Relaxed structures: P63/mmc Ru(10-10) on P42/mnm IrO2(110)

5 cells of Ru(10-10) on 3 of IrO2(110), with [2-423] along [1-11]; the film is strained by +4.7% and −0.6% in the plane and −1.2% along its normal. The learned potential PET-MAD placed the film on the substrate, for up to three pairs of terminations. DFT then relaxed up to 6 Å on each side of the interface, with the rest of the substrate held and the rest of the film rigid, and the same atoms of each slab alone.

The interface (Ir24O48Ru50), relaxed in r2SCAN+rVV10:
122
Lattice="3.1588 6.3217 0 -6.3177 6.3217 0 0 0 36" pbc="T T F"
O 0 0.018 6.556
O -3.159 6.34 6.556
O 0 6.34 6.556
O -1.579 1.975 7.668
O -1.579 4.38 7.663
O 1.58 4.38 7.663
Ir -4.738 6.339 7.703
Ir -1.579 6.339 7.703
Ir 1.58 6.339 7.703
O -4.738 8.297 7.668
O -1.579 8.297 7.668
O -1.579 10.702 7.663
Ir -3.159 3.179 7.789
Ir 0 3.179 7.789
Ir -3.159 9.5 7.789
O -0.001 0.012 8.954
O -3.159 6.334 8.954
O -0.001 6.334 8.954
O 0 3.142 9.706
O -3.159 9.464 9.706
O 0 9.464 9.706
Ir -1.58 3.159 10.904
Ir 1.579 3.159 10.904
O -4.738 5.105 10.892
O -1.579 5.105 10.892
O 1.58 5.105 10.892
Ir -3.158 6.32 10.899
Ir 0 6.32 10.899
O -4.739 7.533 10.901
O -1.58 7.533 10.901
O 1.579 7.533 10.901
Ir -1.58 9.48 10.904
Ir -3.158 12.642 10.899
O -3.159 3.161 12.124
O 0 3.161 12.124
O -3.159 9.483 12.124
O 0 0 12.867
O -3.159 6.322 12.867
O 0 6.322 12.867
Ir -0.001 3.163 14.028
O -1.59 1.951 14.072
O -1.583 4.373 14.056
O 1.587 4.373 14.067
Ir -4.743 6.327 14.1
Ir -1.574 6.318 14.101
Ir 1.577 6.323 14.112
O -4.736 8.274 14.061
O -1.579 8.268 14.08
Ir -3.148 9.484 14.066
Ir -0.013 9.488 14.064
O -1.582 10.701 14.07
O -3.157 6.318 15.309
O 3.151 6.319 15.347
O 0.004 6.309 15.351
O -0.002 3.179 15.912
O -3.118 9.489 16.008
O -0.048 9.524 16.007
Ir -1.581 3.192 17.102
Ir -4.742 9.472 17.102
O -1.569 5.125 17.244
O -4.742 7.54 17.157
O 1.571 7.551 17.349
Ir -1.583 9.503 17.27
Ir -3.158 6.338 17.36
Ir 0.005 0.044 17.481
O -4.729 5.127 17.539
O 1.595 5.108 17.489
Ir 0.001 6.321 17.52
O -1.59 7.555 17.521
O -0.002 3.158 18.196
O -3.057 3.273 18.453
O -3.278 9.399 18.47
Ru -4.563 5.722 19.566
Ru -1.802 7.003 19.567
Ru -3.816 10.883 19.729
Ru 0.589 8.171 19.765
Ru -0.033 3.208 20.028
Ru -0.341 0.664 20.429
Ru -2.334 4.474 20.426
Ru 0.283 5.743 20.429
Ru -4.029 8.255 20.418
Ru -1.617 9.531 20.505
Ru -3.187 6.364 21.905
Ru -1.392 2.523 21.993
Ru 1.334 3.883 21.988
Ru -0.642 7.588 21.956
Ru -2.581 11.462 21.957
Ru -3.544 3.859 22.68
Ru -0.998 5.079 22.666
Ru 1.551 6.363 22.72
Ru -5.38 7.648 22.661
Ru -2.837 8.873 22.683
Ru -0.029 3.204 24.267
Ru -4.446 5.746 24.262
Ru -1.932 6.984 24.265
Ru 0.596 8.262 24.284
Ru -3.818 10.787 24.283
Ru -0.346 0.675 25.002
Ru -2.242 4.468 25.002
Ru 0.285 5.733 25.002
Ru -4.137 8.261 25.002
Ru -1.61 9.526 25.002
Ru -1.295 2.571 26.593
Ru 1.232 3.835 26.593
Ru -3.19 6.364 26.593
Ru -0.663 7.628 26.593
Ru -2.558 11.421 26.593
Ru -3.506 3.834 27.332
Ru -0.979 5.098 27.332
Ru 1.549 6.362 27.332
Ru -5.401 7.627 27.332
Ru -2.874 8.891 27.332
Ru -0.03 3.203 28.863
Ru -4.452 5.731 28.863
Ru -1.925 6.996 28.863
Ru 0.602 8.26 28.863
Ru -3.82 10.789 28.863
Ru -0.347 0.674 29.487
Ru -2.242 4.467 29.487
Ru 0.285 5.731 29.487
Ru -4.137 8.26 29.487
Ru -1.61 9.524 29.487

The strained slab of P63/mmc Ru(10-10) alone (Ru50), relaxed in r2SCAN+rVV10:
50
Lattice="3.1588 6.3217 0 -6.3177 6.3217 0 0 0 23.04" pbc="T T F"
Ru -0.062 3.211 6.656
Ru -4.484 5.74 6.656
Ru -1.957 7.005 6.656
Ru 0.57 8.269 6.656
Ru -3.853 10.798 6.656
Ru -0.377 0.683 7.304
Ru -2.272 4.476 7.304
Ru 0.255 5.74 7.304
Ru -4.168 8.269 7.304
Ru -1.641 9.533 7.304
Ru -1.325 2.579 8.825
Ru 1.202 3.843 8.825
Ru -3.221 6.372 8.825
Ru -0.693 7.636 8.825
Ru -2.589 11.429 8.825
Ru -3.536 3.844 9.562
Ru -1.009 5.108 9.562
Ru 1.518 6.372 9.562
Ru -5.432 7.636 9.562
Ru -2.905 8.901 9.562
Ru -0.061 3.212 11.154
Ru -4.483 5.74 11.154
Ru -1.956 7.005 11.154
Ru 0.571 8.269 11.154
Ru -3.852 10.798 11.154
Ru -0.377 0.683 11.877
Ru -2.272 4.476 11.877
Ru 0.255 5.741 11.877
Ru -4.168 8.269 11.877
Ru -1.64 9.534 11.877
Ru -1.325 2.579 13.467
Ru 1.202 3.843 13.467
Ru -3.22 6.372 13.467
Ru -0.693 7.636 13.467
Ru -2.589 11.429 13.467
Ru -3.536 3.842 14.206
Ru -1.009 5.106 14.206
Ru 1.518 6.37 14.206
Ru -5.431 7.635 14.206
Ru -2.904 8.899 14.206
Ru -0.06 3.211 15.737
Ru -4.483 5.739 15.737
Ru -1.956 7.004 15.737
Ru 0.571 8.268 15.737
Ru -3.851 10.797 15.737
Ru -0.377 0.682 16.361
Ru -2.273 4.475 16.361
Ru 0.254 5.739 16.361
Ru -4.168 8.268 16.361
Ru -1.641 9.533 16.361
